Relaxed point defects in AlIn7P8 (F-43m)

Each is one defect in a periodic cell, named by the atoms that it adds and removes. Nearby atoms may have rearranged, and its site needn't be the most stable one. Unless it was free, the lattice is the bulk crystal's, which may come from another functional.

One interstitial P atom (Al4In28P33, charge -2, atomic moments summing to 0.5 μB), loosely relaxed in r2SCAN:
65
Lattice="0 11.7017 0 -11.7017 0 0 0 0 11.7017" pbc="T T T"
Al -0.147 0.182 0.065
Al -5.66 5.696 0.056
P -10.309 1.433 1.41
P -7.207 4.423 1.404
P -4.414 7.235 1.41
P -10.221 7.328 1.437
P -7.309 10.238 1.429
P -1.425 10.337 1.405
P -4.373 1.473 1.467
P -1.459 4.389 1.462
In -11.69 2.92 2.915
In -5.859 2.912 2.934
In -8.749 5.856 2.9
In -2.927 5.858 2.919
In -11.694 8.797 2.902
In -5.864 8.755 2.911
In -8.791 11.685 2.911
In -2.935 11.689 2.933
P -7.259 1.412 4.428
P -1.466 1.463 4.378
P -10.282 4.412 4.384
P -4.385 4.381 4.382
P -7.325 7.322 4.405
P -1.43 7.261 4.389
P -10.228 10.226 4.403
P -4.433 10.286 4.425
Al -0.072 5.765 5.663
In -11.7 0.003 5.844
Al -5.795 0.047 5.76
In -5.845 5.849 5.848
In -8.775 2.933 5.866
In -2.932 2.914 5.856
In -2.914 8.769 5.866
In -8.803 8.751 5.994
P -10.473 7.074 7.039
P -7.138 10.411 7.128
P -4.446 1.401 7.226
P -1.404 4.442 7.19
P -10.217 1.438 7.321
P -7.337 4.437 7.334
P -4.411 7.333 7.325
P -1.415 10.215 7.329
In -11.688 2.944 8.744
In -2.901 5.862 8.743
In -5.87 2.922 8.758
In -8.793 6.008 8.81
In -5.988 8.748 8.827
In -11.552 8.762 8.802
In -8.803 11.569 8.823
In -2.926 11.681 8.759
P -8.899 8.683 9.111
P -7.318 1.443 10.224
P -10.223 4.411 10.219
P -1.435 7.328 10.219
P -4.403 10.229 10.224
P -1.45 1.464 10.263
P -4.375 4.391 10.259
P -7.001 7.025 10.49
P -10.521 10.55 10.491
In -8.768 8.776 11.621
In -5.831 0.014 11.695
In -8.767 2.931 11.69
In -2.914 2.929 11.686
In -11.698 5.852 11.696
In -2.918 8.78 11.691

One interstitial Al atom (Al5In28P32, charge +3), relaxed in r2SCAN:
65
Lattice="0 11.7017 0 -11.7017 0 0 0 0 11.7017" pbc="T T T"
P -10.271 1.381 1.372
P -7.264 4.488 1.359
P -4.473 7.283 1.371
P -1.365 10.29 1.36
P -4.321 1.532 1.521
P -1.532 4.321 1.528
P -10.241 7.311 1.471
P -7.315 10.239 1.476
In -11.511 2.924 2.926
In -6.051 2.927 2.922
Al -2.933 2.906 2.934
In -8.772 5.855 2.918
In -2.929 6.042 2.923
In -5.863 8.769 2.928
In 0.001 8.779 2.916
In -2.928 11.5 2.922
In -8.784 11.692 2.928
P -1.524 1.528 4.318
P -4.319 4.326 4.315
P -7.312 7.305 4.38
P -10.244 10.236 4.377
P -7.281 1.374 4.476
P -10.271 4.478 4.469
P -1.374 7.282 4.468
P -4.48 10.272 4.477
Al -11.686 5.868 5.846
In -8.785 2.921 5.86
In -5.894 5.883 5.894
In -8.774 8.776 5.87
In -2.93 8.769 5.859
In -11.663 11.65 5.896
Al -5.856 11.699 5.852
In -2.926 2.925 6.047
P -10.302 7.252 7.246
P -7.244 10.31 7.241
P -4.479 1.373 7.277
P -10.245 1.468 7.311
P -7.314 4.373 7.311
P -1.365 4.485 7.261
P -4.382 7.307 7.312
P -1.478 10.238 7.312
In -11.699 2.929 8.77
In -5.863 2.92 8.781
In -8.781 5.868 8.775
In -2.92 5.854 8.77
In -11.685 8.773 8.777
In -5.874 8.777 8.772
In -8.776 11.679 8.775
In -2.93 11.692 8.78
P -7.312 1.467 10.244
P -10.24 4.376 10.238
P -1.472 7.309 10.239
P -4.379 10.237 10.241
P -1.376 1.381 10.269
P -4.474 4.479 10.268
P -7.253 7.253 10.296
P -10.303 10.303 10.299
In -2.93 2.926 11.507
Al -11.685 0.005 11.682
In -8.771 2.93 11.696
In -11.663 5.885 11.663
Al -5.85 5.871 11.68
In -8.78 8.775 11.682
In -2.918 8.779 11.696
In -5.895 11.652 11.664

One interstitial In atom (Al4In29P32, charge +3), relaxed in r2SCAN:
65
Lattice="0 11.7017 0 -11.7017 0 0 0 0 11.7017" pbc="T T T"
P -10.265 1.376 1.367
P -1.452 4.402 1.447
P -7.268 4.493 1.355
P -4.479 7.287 1.365
P -1.36 10.286 1.355
P -4.397 1.457 1.451
P -10.233 7.32 1.472
P -7.324 10.229 1.48
In -11.493 2.922 2.928
In -6.069 2.926 2.923
In -2.924 2.914 2.925
In -8.771 5.855 2.918
In -2.928 6.057 2.921
In -5.862 8.767 2.93
In 0 8.78 2.917
In -2.928 11.48 2.923
In -8.786 11.692 2.93
P -1.452 1.453 4.395
P -4.392 4.395 4.388
P -7.32 7.313 4.38
P -10.237 10.227 4.377
P -7.288 1.369 4.481
P -10.266 4.484 4.474
P -1.37 7.286 4.474
P -4.486 10.266 4.482
In -8.788 2.918 5.861
Al -11.679 5.874 5.851
In -5.937 5.922 5.937
In -8.773 8.777 5.868
In -2.933 8.767 5.859
In -11.625 11.605 5.94
Al -5.861 11.695 5.856
In -2.925 2.925 6.066
P -7.246 10.308 7.244
P -4.486 1.368 7.283
P -10.241 1.468 7.32
P -7.323 4.368 7.32
P -1.359 4.492 7.264
P -10.296 7.257 7.251
P -4.381 7.314 7.32
P -1.484 10.228 7.324
In -11.7 2.93 8.769
In -5.862 2.919 8.784
In -8.777 5.867 8.774
In -2.92 5.854 8.769
In -11.685 8.775 8.777
In -5.871 8.778 8.771
In -8.775 11.684 8.773
In -2.933 11.694 8.783
P -7.32 1.467 10.237
P -10.229 4.375 10.227
P -1.473 7.319 10.229
P -4.379 10.228 10.233
P -1.37 1.375 10.265
P -4.479 4.485 10.263
P -7.257 7.259 10.293
P -10.298 10.301 10.295
In -2.931 2.925 11.49
In -11.615 5.93 11.615
In -5.938 11.608 11.623
Al -11.679 0 11.678
In -8.77 2.93 11.696
Al -5.856 5.876 11.675
In -8.781 8.777 11.684
In -2.919 8.778 11.695

One interstitial In atom (Al4In29P32, charge +2, atomic moments summing to 0.6 μB), relaxed in r2SCAN:
65
Lattice="0 11.7017 0 -11.7017 0 0 0 0 11.7017" pbc="T T T"
P -10.268 1.373 1.372
P -4.426 1.426 1.417
P -1.419 4.429 1.422
P -7.268 4.486 1.361
P -4.479 7.284 1.372
P -1.365 10.284 1.361
P -10.23 7.322 1.472
P -7.321 10.233 1.464
In -11.52 2.921 2.928
In -6.035 2.925 2.924
In -2.931 2.918 2.929
In -8.774 5.854 2.922
In -2.929 6.031 2.925
In -11.699 8.778 2.921
In -5.87 8.774 2.927
In -2.928 11.517 2.924
In -8.779 11.683 2.928
P -1.42 1.424 4.423
P -4.425 4.431 4.422
P -7.33 7.323 4.382
P -10.229 10.221 4.381
P -7.283 1.371 4.478
P -10.269 4.477 4.477
P -1.376 7.283 4.476
P -4.481 10.269 4.479
In -8.78 2.921 5.868
Al -11.683 5.87 5.854
In -5.922 5.933 5.919
In -8.776 8.776 5.865
In -2.93 8.773 5.868
In -11.618 11.628 5.919
Al -5.861 11.693 5.856
In -2.928 2.923 6.031
P -7.248 10.304 7.246
P -4.482 1.37 7.28
P -10.23 1.464 7.328
P -7.32 4.385 7.317
P -1.366 4.485 7.265
P -10.298 7.255 7.253
P -4.387 7.323 7.328
P -1.466 10.233 7.317
In -11.698 2.925 8.771
In -5.87 2.921 8.776
In -8.779 5.86 8.775
In -2.925 5.855 8.771
In -11.693 8.774 8.775
In -5.87 8.776 8.774
In -8.777 11.683 8.774
In -2.93 11.684 8.776
P -7.329 1.463 10.225
P -10.229 4.375 10.226
P -1.474 7.322 10.226
P -4.385 10.222 10.225
P -1.376 1.373 10.267
P -4.479 4.476 10.267
P -7.258 7.255 10.295
P -10.299 10.297 10.296
In -2.928 2.924 11.52
In -11.626 5.924 11.623
In -5.921 11.629 11.616
In -8.772 2.925 11.694
Al -5.856 5.871 11.679
In -8.779 8.775 11.691
In -2.924 8.778 11.694
Al -11.682 11.698 11.68

P in place of one In atom (Al4In27P33, charge +2), relaxed in r2SCAN:
64
Lattice="0 11.7017 0 -11.7017 0 0 0 0 11.7017" pbc="T T T"
In -8.782 2.919 0.005
In -2.924 2.916 0.002
In -8.786 8.778 0.001
P -10.304 1.398 1.402
P -7.238 4.463 1.376
P -4.45 7.25 1.383
P -1.388 10.313 1.383
P -4.4 1.495 1.492
P -1.492 4.399 1.486
P -10.207 7.302 1.492
P -7.303 10.208 1.486
In -5.919 2.948 2.945
In -0.007 2.918 2.92
In -8.753 5.783 2.944
In -2.948 5.905 2.945
In -5.794 8.753 2.944
In -0.002 8.783 2.912
In -8.784 11.694 2.92
In -2.918 11.699 2.912
P -1.499 1.494 4.392
P -1.389 7.251 4.447
P -10.207 10.203 4.393
P -4.449 10.312 4.447
P -7.251 1.388 4.451
P -10.313 4.45 4.451
P -4.559 4.56 4.555
P -7.142 7.142 4.553
Al -5.842 0.004 5.838
In -0.001 -0.001 5.838
In -8.758 2.943 5.793
P -5.855 5.848 5.849
Al -11.697 5.858 5.838
In -2.948 8.752 5.793
In -2.949 2.948 5.912
In -8.752 8.752 5.913
P -7.142 4.559 7.139
P -4.56 7.14 7.137
P -4.455 1.387 7.245
P -1.382 4.462 7.234
P -10.313 7.246 7.244
P -7.238 10.321 7.234
P -10.212 1.49 7.305
P -1.491 10.21 7.298
In -2.949 5.783 8.749
In -5.918 8.752 8.748
In -5.797 2.941 8.755
In -0.008 2.919 8.777
In -8.76 5.905 8.755
In -0.006 8.777 8.779
In -8.782 11.694 8.777
In -2.924 11.695 8.779
P -7.31 1.49 10.207
P -10.211 4.39 10.206
P -1.498 7.304 10.203
P -4.398 10.204 10.201
P -1.403 1.398 10.297
P -4.455 4.45 10.309
P -7.25 7.246 10.309
P -10.304 10.299 10.297
Al -11.694 0.007 11.691
Al -5.842 5.858 11.692
In -0.001 5.857 11.697
In -2.918 8.784 11.699
In -5.844 11.7 11.697

P in place of one In atom (Al4In27P33, charge +1, atomic moments summing to 0.5 μB), loosely relaxed in r2SCAN:
64
Lattice="0 11.7017 0 -11.7017 0 0 0 0 11.7017" pbc="T T T"
In -2.922 2.914 0.006
Al -5.848 5.853 0
In -8.787 8.779 0.006
In -2.929 8.772 0.015
P -10.3 1.402 1.391
P -7.243 4.459 1.392
P -4.461 7.24 1.405
P -1.392 10.308 1.387
P -4.391 1.472 1.482
P -1.48 4.403 1.474
P -10.229 7.31 1.482
P -7.298 10.221 1.475
In -5.889 2.926 2.937
In -0.01 2.914 2.917
In -8.775 5.813 2.938
In -0.021 8.772 2.925
In -8.787 11.691 2.916
In -2.928 11.68 2.924
In -2.967 5.857 2.963
In -5.842 8.734 2.963
P -7.251 1.38 4.447
P -1.486 1.473 4.386
P -10.32 4.449 4.447
P -10.227 10.214 4.386
P -4.53 4.461 4.523
P -7.239 7.172 4.523
P -1.41 7.24 4.457
P -4.462 10.293 4.456
In -11.692 0.009 5.837
In -8.733 2.968 5.79
P -5.816 5.886 5.811
Al -0.005 5.852 5.844
In -2.968 8.734 5.838
Al -5.849 11.697 5.844
In -2.943 2.927 5.882
In -8.774 8.758 5.883
P -7.12 4.581 7.119
P -4.451 1.381 7.246
P -1.396 4.457 7.238
P -10.321 7.249 7.247
P -4.529 7.172 7.234
P -7.244 10.305 7.238
P -10.198 1.504 7.292
P -1.482 10.22 7.295
In -5.794 2.966 8.731
In -8.735 5.908 8.732
In -8.776 0 8.767
In 0 2.926 8.768
In -2.941 5.814 8.769
In -5.888 8.76 8.769
In -0.008 8.781 8.783
In -2.921 11.693 8.783
P -7.301 1.503 10.192
P -10.197 4.399 10.192
P -1.486 7.311 10.222
P -4.39 10.215 10.222
P -1.395 1.403 10.296
P -4.451 4.451 10.316
P -7.25 7.251 10.316
P -10.298 10.307 10.296
Al -11.695 0.006 11.691
In -5.842 0.011 11.684
In -8.774 2.926 11.698
In -11.689 5.859 11.684

Al in place of one P atom (Al5In28P31, charge -2), relaxed in r2SCAN:
64
Lattice="0 11.7017 0 -11.7017 0 0 0 0 11.7017" pbc="T T T"
In -2.912 2.927 0.009
In -8.774 8.791 0.009
In -2.952 8.751 0.025
In -8.802 2.904 0.098
Al -10.365 1.34 1.39
P -7.208 4.495 1.387
P -4.467 7.236 1.396
P -1.428 10.275 1.364
P -4.393 1.461 1.458
P -1.486 4.426 1.48
P -10.241 7.309 1.457
P -7.277 10.217 1.48
In -2.893 0.013 2.919
In -8.758 0.064 2.912
In -11.641 2.945 2.913
In -5.862 2.938 2.928
In -8.765 5.84 2.929
In -2.933 5.874 2.924
In -11.688 8.81 2.917
In -5.831 8.768 2.925
P -1.478 1.508 4.404
P -4.377 4.399 4.397
P -7.306 7.326 4.399
P -1.389 7.265 4.442
P -10.194 10.227 4.402
P -4.439 10.312 4.443
P -7.205 1.4 4.489
P -10.302 4.497 4.491
In -11.693 0.009 5.805
In -8.772 2.929 5.842
Al -11.688 5.874 5.85
In -2.92 8.782 5.837
Al -5.828 0.015 5.85
In -2.931 2.921 5.878
In -5.852 5.852 5.852
In -8.784 8.774 5.878
P -4.462 1.403 7.247
P -1.386 4.468 7.242
P -10.299 7.24 7.245
P -7.233 10.317 7.241
P -10.24 1.463 7.307
P -7.306 4.398 7.322
P -4.383 7.32 7.312
P -1.454 10.248 7.289
In -0.002 8.746 8.738
In -2.955 11.699 8.739
In -8.771 0.002 8.789
In -11.7 2.932 8.79
In -5.85 2.908 8.781
In -2.926 5.836 8.778
In -8.793 5.855 8.781
In -5.866 8.777 8.777
P -1.458 1.389 10.24
P -7.306 1.484 10.233
P -10.218 4.4 10.233
P -1.473 7.318 10.229
P -10.314 10.244 10.24
P -4.386 10.23 10.229
P -4.455 4.449 10.301
P -7.252 7.248 10.301
Al -0.054 11.647 11.598
In -0.008 5.835 11.688
Al -5.841 5.861 11.7
In -5.869 11.696 11.688

Al in place of one P atom (Al5In28P31, charge -1, atomic moments summing to 0.5 μB), relaxed in r2SCAN:
64
Lattice="0 11.7017 0 -11.7017 0 0 0 0 11.7017" pbc="T T T"
In -2.96 8.744 0.013
In -8.771 2.934 0.055
Al -10.352 1.35 1.326
P -7.201 4.503 1.376
P -4.461 7.242 1.41
P -1.44 10.263 1.36
P -4.396 1.464 1.453
P -1.417 4.355 1.474
P -10.239 7.307 1.454
P -7.348 10.284 1.474
In -2.909 0 2.902
In -5.856 2.949 2.912
In -8.754 5.848 2.913
In -2.901 5.843 2.914
In -5.859 8.801 2.915
In -0.002 8.793 2.902
In -8.782 0.075 3.043
In -11.625 2.922 3.044
P -1.488 1.466 4.416
P -4.371 4.397 4.385
P -7.306 7.332 4.386
P -1.388 7.256 4.437
P -10.238 10.214 4.416
P -4.445 10.314 4.437
P -7.199 1.437 4.505
P -10.264 4.504 4.507
In -5.84 5.863 5.837
In -2.93 8.771 5.826
In -0.009 11.694 5.848
Al -5.827 0.01 5.851
In -8.754 2.947 5.888
In -2.932 2.93 5.876
Al -11.692 5.876 5.851
In -8.774 8.772 5.877
P -4.459 1.405 7.238
P -1.382 4.464 7.237
P -10.298 7.244 7.239
P -7.239 10.321 7.237
P -10.241 1.463 7.306
P -7.282 4.421 7.332
P -4.383 7.319 7.311
P -1.475 10.226 7.302
In -0.013 8.733 8.741
In -2.969 11.689 8.74
In -8.775 0.002 8.783
In -5.83 2.924 8.779
In 0 2.928 8.784
In -2.925 5.832 8.77
In -8.779 5.873 8.78
In -5.869 8.778 8.769
P -1.457 1.378 10.227
P -7.301 1.492 10.213
P -10.212 4.402 10.213
P -1.476 7.3 10.236
P -10.323 10.247 10.228
P -4.403 10.228 10.236
P -4.438 4.454 10.312
P -7.247 7.264 10.311
Al -0.082 11.62 11.585
In -5.874 0.012 11.68
In -2.906 2.908 11.699
In -11.692 5.83 11.68
Al -5.832 5.871 11.695
In -8.794 8.795 11.698

In in place of one P atom (Al4In29P31, charge -2), loosely relaxed in r2SCAN:
64
Lattice="0 11.7017 0 -11.7017 0 0 0 0 11.7017" pbc="T T T"
In -2.912 2.926 0.006
In -2.961 8.743 0.023
In -8.777 8.791 0.008
In -8.747 2.957 0.058
In -10.39 1.314 1.373
P -7.186 4.516 1.396
P -4.469 7.236 1.395
P -1.443 10.261 1.361
P -4.392 1.461 1.457
P -1.504 4.446 1.474
P -10.242 7.309 1.457
P -7.259 10.201 1.475
In -2.893 0.014 2.916
In -5.854 2.94 2.931
In -8.764 5.847 2.931
In -2.941 5.885 2.929
In -11.688 8.811 2.915
In -5.821 8.762 2.929
In -8.7 0.015 2.969
In -11.693 3.003 2.965
P -1.492 1.506 4.417
P -4.374 4.401 4.402
P -7.302 7.327 4.401
P -1.388 7.268 4.442
P -10.197 10.213 4.418
P -4.437 10.314 4.443
P -7.183 1.409 4.51
P -10.294 4.516 4.509
In -11.696 0.009 5.805
In -8.77 2.932 5.849
In -2.921 8.782 5.835
Al -5.819 0.012 5.859
In -2.936 2.922 5.888
Al -11.69 5.882 5.857
In -5.851 5.851 5.854
In -8.781 8.767 5.887
P -4.461 1.403 7.248
P -1.385 4.468 7.242
P -10.3 7.24 7.246
P -7.234 10.317 7.243
P -10.242 1.463 7.306
P -7.303 4.4 7.326
P -4.381 7.32 7.311
P -1.456 10.246 7.287
In -0.01 8.735 8.728
In -2.965 11.692 8.729
In -8.773 0.004 8.787
In -5.842 2.909 8.776
In 0.001 2.93 8.789
In -2.927 5.833 8.776
In -8.791 5.863 8.776
In -5.867 8.775 8.774
P -1.474 1.384 10.222
P -7.293 1.482 10.222
P -10.221 4.411 10.22
P -1.479 7.315 10.227
P -10.317 10.228 10.22
P -4.389 10.226 10.227
P -4.455 4.449 10.3
P -7.251 7.25 10.301
Al -0.103 11.597 11.548
In -0.008 5.838 11.684
Al -5.833 5.869 11.696
In -5.865 11.695 11.686

In in place of one P atom (Al4In29P31, charge -1, atomic moments summing to 0.6 μB), loosely relaxed in r2SCAN:
64
Lattice="0 11.7017 0 -11.7017 0 0 0 0 11.7017" pbc="T T T"
In -8.714 2.989 0.013
In -2.969 8.735 0.009
In -10.377 1.326 1.313
P -7.179 4.524 1.386
P -4.462 7.241 1.41
P -1.454 10.248 1.357
P -4.397 1.464 1.454
P -1.431 4.368 1.472
P -10.239 7.306 1.453
P -7.335 10.274 1.473
In -5.848 2.952 2.916
In -8.751 5.855 2.916
In -2.906 5.852 2.916
In -5.851 8.797 2.915
In -0.001 8.793 2.899
In -2.91 11.7 2.899
In -8.728 0.033 3.098
In -11.674 2.975 3.097
P -1.504 1.462 4.429
P -4.367 4.4 4.389
P -7.302 7.335 4.389
P -1.387 7.259 4.436
P -10.241 10.201 4.43
P -4.444 10.315 4.437
P -7.177 1.447 4.526
P -10.256 4.525 4.524
In -5.839 5.863 5.837
In -2.932 8.77 5.822
In -0.01 11.694 5.848
Al -5.819 0.008 5.859
In -2.937 2.931 5.885
In -8.752 2.952 5.894
Al -11.694 5.884 5.858
In -8.773 8.765 5.884
P -4.459 1.405 7.24
P -1.381 4.464 7.238
P -10.298 7.244 7.24
P -7.24 10.321 7.238
P -10.239 1.462 7.304
P -7.278 4.424 7.336
P -4.383 7.32 7.31
P -1.478 10.224 7.297
In -0.021 8.722 8.729
In -2.98 11.682 8.729
In -8.776 0.001 8.783
In -5.823 2.925 8.775
In 0 2.925 8.782
In -2.926 5.831 8.767
In -8.777 5.88 8.776
In -5.872 8.777 8.767
P -1.475 1.375 10.211
P -7.287 1.488 10.202
P -10.216 4.414 10.2
P -1.48 7.298 10.235
P -10.327 10.228 10.21
P -4.404 10.224 10.234
P -4.438 4.455 10.311
P -7.247 7.266 10.311
Al -0.134 11.568 11.532
In -5.869 0.01 11.679
In -2.909 2.908 11.698
In -11.693 5.833 11.679
Al -5.824 5.879 11.692
In -8.794 8.795 11.699
